Relaxed surfaces of Ba4ScSnSb2O12 (R-3m)

Miller indices refer to the conventional cell with roughly a = 5.9 Å, c = 28.7 Å. A slab's termination, or an adsorbate's site, needn't be the most stable one. Unless it was free, the lattice is the bulk crystal's, which may come from another functional.

A (0001) slab (8 Ba, 24 O, 4 Sb, 2 Sc and 2 Sn atoms), relaxed in PBEsol with the first 20 atoms held:
40
Lattice="5.85 0 0 -2.925 5.0663 0 0 0 33.7062" pbc="T T F"
Sc 2.925 1.689 12.677
O 1.436 0.829 13.879
O 4.414 0.829 13.879
Ba 0 3.378 13.861
O 2.925 3.408 13.879
Sb 0 0 15.018
O 0 1.645 16.232
O -1.5 4.244 16.232
O 1.5 4.244 16.232
Ba 2.925 1.689 16.252
Sn 0 3.378 17.454
Ba 0 0 18.655
O 2.925 0.044 18.676
O 1.5 2.511 18.676
O 4.35 2.511 18.676
Sb 2.925 1.689 19.89
O 1.489 0.86 21.028
O 4.361 0.86 21.028
O 2.925 3.347 21.028
Ba 0 3.378 21.046
Sn 0 0 7.884
O 0 1.677 9.142
O -1.472 4.228 9.142
O 1.472 4.228 9.142
Ba 2.925 1.689 9.288
Sb 0 3.378 10.258
O -1.447 2.542 11.423
O 1.447 2.542 11.423
O 0 5.049 11.423
Ba 0 0 11.52
Sc 0 0 22.328
O 0 1.733 23.387
O -1.425 4.2 23.387
O 1.425 4.2 23.387
Ba 2.925 1.689 23.634
Sb 0 3.378 24.622
O -1.422 2.556 25.678
O 1.422 2.556 25.678
O 0 5.02 25.678
Ba 0 0 25.867
